Relaxed structures: Fm-3m Li2O(111) on R-3c LaAlO3(0001)

6 cells of Li2O(111) on 2 of LaAlO3(0001), with [1-21] along [2-1-10]; the film is strained by −4.3% and −4.3% in the plane and +2.3% along its normal. The learned potential PET-MAD placed the film on the substrate, for up to three pairs of terminations. DFT then relaxed up to 6 Å on each side of the interface, with the rest of the substrate held and the rest of the film rigid, and the same atoms of each slab alone.

The interface (18 Al, 18 La, 84 Li and 96 O atoms), relaxed in r2SCAN+rVV10:
216
Lattice="-2.6748 4.6329 0 -8.0244 -4.6329 0 0 0 53.76" pbc="T T F"
O -5.95 2.6 7.172
La -5.327 -2.929 7.433
O -6.594 -0.942 7.597
O -9.304 -0.268 7.736
Al -8.057 -1.295 8.613
Al -5.385 3.041 8.711
O -2.523 -0.035 9.509
O -6.782 -2.535 9.571
O -9.333 -2.216 9.596
O -4.148 -2.184 9.633
La -10.658 -0.005 9.59
O -4.114 2.171 9.566
La -5.385 -0.006 9.677
O -7.773 -0.012 9.845
Al -2.652 1.532 10.564
Al -5.378 -3.07 10.756
O -3.944 0.643 11.748
O -2.798 3.088 11.749
La -8.071 -1.582 11.806
O -5.556 -1.486 11.759
La -2.634 -1.514 11.848
O -9.307 0.681 11.834
O -1.303 0.866 11.789
O -6.605 1.007 11.862
Al -5.362 0.017 12.879
Al 0 0.002 12.87
O -7.874 -3.089 13.968
La -5.35 -3.089 13.968
O -9.437 -0.902 13.968
O -4.087 -0.902 13.968
O -6.762 -0.642 13.968
O -1.413 -0.642 13.968
O -5.199 1.544 13.968
La -2.675 1.544 13.968
Al -8.024 -1.544 15.057
Al -2.675 -1.544 15.057
O -6.612 -2.186 16.146
O -8.175 0 16.146
La -5.35 0 16.146
O -2.825 0 16.146
La 0 0 16.146
O -6.612 2.186 16.146
O -1.262 2.186 16.146
O -3.937 2.447 16.146
Al -5.35 -3.089 17.235
Al -2.675 1.544 17.235
O -6.762 -3.73 18.324
La -8.024 -1.544 18.324
O -5.199 -1.544 18.324
La -2.675 -1.544 18.324
O -6.762 0.642 18.324
O -1.413 0.642 18.324
O -4.087 0.902 18.324
O -2.524 3.089 18.324
Al -5.35 0 19.413
Al 0 0 19.413
O -8.175 -3.089 20.502
La -5.35 -3.089 20.502
O -6.612 -0.902 20.502
O -9.287 -0.642 20.502
O -3.937 -0.642 20.502
O -5.5 1.544 20.502
La -2.675 1.544 20.502
O -3.937 3.73 20.502
Al -8.027 -1.546 21.601
Al -5.337 3.074 21.6
La -5.384 -0.024 22.625
O -4.093 2.084 22.628
La -7.981 -4.603 22.671
O -6.73 -2.402 22.697
O -4.096 -2.166 22.724
O -2.453 -0.055 22.716
O -7.912 0.006 22.71
O -1.395 2.41 22.652
Al -2.644 1.513 23.738
Al -5.38 -3.075 23.894
O -2.902 3.083 24.658
O -3.89 0.58 24.814
O -6.593 0.905 24.844
La -5.306 3.086 24.832
La -8.064 -1.538 24.88
O -9.387 0.659 24.863
O -1.217 0.973 24.911
O -5.523 -1.529 25.009
Al -5.34 0.063 25.729
Al -2.652 4.397 25.864
O -9.391 -1.166 26.813
O -1.424 -0.666 26.892
La -2.709 1.456 27.13
O -4.969 0.675 27.258
Li -9.265 -1.283 28.789
Li -1.463 -0.551 28.907
Li -4.687 1.138 29.063
Li -6.85 -3.335 29.203
Li -4.254 -1.84 29.228
Li -6.826 -0.251 29.181
O -2.493 1.22 29.329
O -7.782 -1.803 29.817
O -10.466 -0.263 29.817
O -7.79 1.249 29.907
O -5.124 2.774 29.89
O -5.136 -0.322 30.038
Li -0.769 1.297 30.263
Li -3.311 -0.253 30.437
Li -3.273 2.729 30.373
Li -6.021 -1.833 30.599
Li -8.669 -0.281 30.595
Li -6.045 1.247 30.672
Li -10.521 -0.264 31.802
Li -5.095 2.822 31.849
Li -7.818 -1.876 31.862
Li -5.096 -0.309 31.92
Li -7.813 1.259 31.93
Li -2.443 1.247 32.049
O -3.325 2.786 32.539
O -8.713 -3.381 32.555
O -6.029 -1.849 32.599
O -8.701 -0.294 32.559
O -3.315 -0.279 32.581
O -6.019 1.259 32.606
Li -6.927 -3.394 33.248
Li -9.578 -1.799 33.24
Li -6.914 -0.305 33.246
Li -4.22 -1.835 33.258
Li -1.533 -0.32 33.256
Li -4.258 1.261 33.258
Li -8.692 -3.381 34.594
Li -6.017 -1.837 34.594
Li -8.692 -0.293 34.594
Li -3.342 -0.293 34.594
Li -6.017 1.251 34.594
Li -3.342 2.796 34.594
O -6.908 -3.382 35.273
O -9.583 -1.838 35.273
O -4.233 -1.838 35.273
O -6.908 -0.294 35.273
O -1.559 -0.294 35.273
O -4.233 1.251 35.273
Li -7.801 -1.838 35.954
Li -10.475 -0.293 35.954
Li -5.126 -0.293 35.954
Li -7.801 1.251 35.954
Li -2.451 1.251 35.954
Li -5.126 2.795 35.954
Li -6.909 -3.381 37.29
Li -9.584 -1.837 37.29
Li -4.234 -1.837 37.29
Li -6.909 -0.293 37.29
Li -1.559 -0.293 37.29
Li -4.234 1.251 37.29
O -7.8 -1.838 37.969
O -10.474 -0.294 37.969
O -5.125 -0.294 37.969
O -7.8 1.251 37.969
O -2.45 1.251 37.969
O -5.125 2.795 37.969
Li -8.692 -3.382 38.651
Li -6.017 -1.838 38.651
Li -8.692 -0.293 38.651
Li -3.342 -0.293 38.651
Li -6.017 1.251 38.651
Li -3.342 2.795 38.651
Li -7.8 -1.837 39.987
Li -10.475 -0.293 39.987
Li -5.126 -0.293 39.987
Li -7.8 1.251 39.987
Li -2.451 1.251 39.987
Li -5.126 2.796 39.987
O -8.691 -3.382 40.666
O -6.017 -1.838 40.666
O -8.691 -0.294 40.666
O -3.342 -0.294 40.666
O -6.017 1.25 40.666
O -3.342 2.795 40.666
Li -6.909 -3.382 41.347
Li -9.584 -1.838 41.347
Li -4.234 -1.838 41.347
Li -6.909 -0.293 41.347
Li -1.559 -0.293 41.347
Li -4.234 1.251 41.347
Li -8.691 -3.383 42.664
Li -6.017 -1.839 42.664
Li -8.691 -0.294 42.664
Li -3.342 -0.294 42.664
Li -6.017 1.25 42.664
Li -3.342 2.794 42.664
O -6.905 -3.383 43.327
O -9.58 -1.839 43.327
O -4.23 -1.839 43.327
O -6.905 -0.294 43.327
O -1.555 -0.294 43.327
O -4.23 1.25 43.327
Li -7.8 -1.839 44.009
Li -10.475 -0.295 44.009
Li -5.126 -0.295 44.009
Li -7.8 1.249 44.009
Li -2.451 1.249 44.009
Li -5.126 2.794 44.009
Li -6.907 -3.382 45.336
Li -9.582 -1.837 45.336
Li -4.232 -1.837 45.336
Li -6.907 -0.293 45.336
Li -1.557 -0.293 45.336
Li -4.232 1.251 45.336
O -7.798 -1.837 46.014
O -10.473 -0.293 46.014
O -5.123 -0.293 46.014
O -7.798 1.251 46.014
O -2.448 1.251 46.014
O -5.123 2.796 46.014
Li -8.692 -3.383 46.676
Li -6.017 -1.838 46.676
Li -8.692 -0.294 46.676
Li -3.343 -0.294 46.676
Li -6.017 1.25 46.676
Li -3.343 2.795 46.676

The strained slab of Fm-3m Li2O(111) alone (84 Li and 42 O atoms), relaxed in r2SCAN+rVV10:
126
Lattice="-2.6748 4.6329 0 -8.0244 -4.6329 0 0 0 30.72" pbc="T T F"
Li -6.907 -3.379 6.619
Li -9.582 -1.835 6.619
Li -4.232 -1.835 6.619
Li -6.907 -0.291 6.619
Li -1.557 -0.291 6.619
Li -4.232 1.254 6.619
O -7.799 -1.835 7.281
O -10.473 -0.291 7.281
O -5.124 -0.291 7.281
O -7.799 1.254 7.281
O -2.449 1.254 7.281
O -5.124 2.798 7.281
Li -8.69 -3.379 7.963
Li -6.016 -1.835 7.963
Li -8.69 -0.291 7.963
Li -3.341 -0.291 7.963
Li -6.016 1.254 7.963
Li -3.341 2.798 7.963
Li -7.798 -1.834 9.298
Li -10.473 -0.29 9.298
Li -5.124 -0.29 9.298
Li -7.798 1.255 9.298
Li -2.449 1.255 9.298
Li -5.124 2.799 9.298
O -8.69 -3.378 9.976
O -6.016 -1.834 9.976
O -8.69 -0.29 9.976
O -3.341 -0.29 9.976
O -6.016 1.255 9.976
O -3.341 2.799 9.976
Li -6.907 -3.378 10.655
Li -9.582 -1.834 10.655
Li -4.233 -1.834 10.655
Li -6.907 -0.29 10.655
Li -1.558 -0.29 10.655
Li -4.233 1.255 10.655
Li -8.691 -3.377 11.982
Li -6.016 -1.833 11.982
Li -8.691 -0.288 11.982
Li -3.341 -0.288 11.982
Li -6.016 1.256 11.982
Li -3.341 2.8 11.982
O -6.907 -3.378 12.661
O -9.581 -1.834 12.661
O -4.232 -1.834 12.661
O -6.907 -0.289 12.661
O -1.557 -0.289 12.661
O -4.232 1.255 12.661
Li -7.799 -1.833 13.342
Li -10.474 -0.289 13.342
Li -5.124 -0.289 13.342
Li -7.799 1.255 13.342
Li -2.45 1.255 13.342
Li -5.124 2.8 13.342
Li -6.907 -3.377 14.679
Li -9.582 -1.833 14.679
Li -4.232 -1.833 14.679
Li -6.907 -0.288 14.679
Li -1.558 -0.288 14.679
Li -4.232 1.256 14.679
O -7.798 -1.834 15.358
O -10.473 -0.289 15.358
O -5.123 -0.289 15.358
O -7.798 1.255 15.358
O -2.449 1.255 15.358
O -5.123 2.799 15.358
Li -8.691 -3.377 16.039
Li -6.016 -1.833 16.039
Li -8.691 -0.289 16.039
Li -3.341 -0.289 16.039
Li -6.016 1.255 16.039
Li -3.341 2.8 16.039
Li -7.799 -1.833 17.376
Li -10.474 -0.288 17.376
Li -5.124 -0.288 17.376
Li -7.799 1.256 17.376
Li -2.449 1.256 17.376
Li -5.124 2.8 17.376
O -8.69 -3.378 18.054
O -6.015 -1.834 18.054
O -8.69 -0.289 18.054
O -3.34 -0.289 18.054
O -6.015 1.255 18.054
O -3.34 2.799 18.054
Li -6.907 -3.377 18.736
Li -9.582 -1.833 18.736
Li -4.233 -1.833 18.736
Li -6.907 -0.289 18.736
Li -1.558 -0.289 18.736
Li -4.233 1.255 18.736
Li -8.69 -3.378 20.052
Li -6.015 -1.834 20.052
Li -8.69 -0.29 20.052
Li -3.34 -0.29 20.052
Li -6.015 1.255 20.052
Li -3.34 2.799 20.052
O -6.903 -3.378 20.716
O -9.578 -1.834 20.716
O -4.229 -1.834 20.716
O -6.903 -0.29 20.716
O -1.554 -0.29 20.716
O -4.229 1.254 20.716
Li -7.799 -1.835 21.398
Li -10.474 -0.29 21.398
Li -5.124 -0.29 21.398
Li -7.799 1.254 21.398
Li -2.449 1.254 21.398
Li -5.124 2.798 21.398
Li -6.905 -3.377 22.725
Li -9.58 -1.833 22.725
Li -4.231 -1.833 22.725
Li -6.905 -0.289 22.725
Li -1.556 -0.289 22.725
Li -4.231 1.256 22.725
O -7.796 -1.833 23.402
O -10.471 -0.288 23.402
O -5.122 -0.288 23.402
O -7.796 1.256 23.402
O -2.447 1.256 23.402
O -5.122 2.8 23.402
Li -8.691 -3.378 24.065
Li -6.016 -1.834 24.065
Li -8.691 -0.29 24.065
Li -3.341 -0.29 24.065
Li -6.016 1.255 24.065
Li -3.341 2.799 24.065
